Relaxed structures: Ca2PbP2

In Ca2PbP2, every Ca atom was replaced by Mg or Ba. Each began in the structure of Ca2PbP2, and the atoms and the lattice relaxed within its symmetry.

Ca2PbP2 (P-4m2), unstable to distortion according to a learned potential, relaxed in LDA (GPAW):
{"group": "P-4m2", "cell": {"a": 4.029, "c": 7.651}, "sites": [["Ca", "2g", 0, 0.5, 0.1526], ["P", "2g", 0, 0.5, 0.777], ["Pb", "1d", 0, 0, 0.5]]}

Mg2PbP2 (P-4m2), relaxed in LDA (GPAW):
{"group": "P-4m2", "cell": {"a": 3.692, "c": 7.655}, "sites": [["Mg", "2g", 0, 0.5, 0.1345], ["P", "2g", 0, 0.5, 0.7931], ["Pb", "1d", 0, 0, 0.5]]}

Ba2PbP2 (P-4m2), unstable to distortion according to a learned potential, relaxed in LDA (GPAW):
{"group": "P-4m2", "cell": {"a": 4.58, "c": 7.492}, "sites": [["Ba", "2g", 0, 0.5, 0.1727], ["P", "2g", 0, 0.5, 0.7474], ["Pb", "1d", 0, 0, 0.5]]}
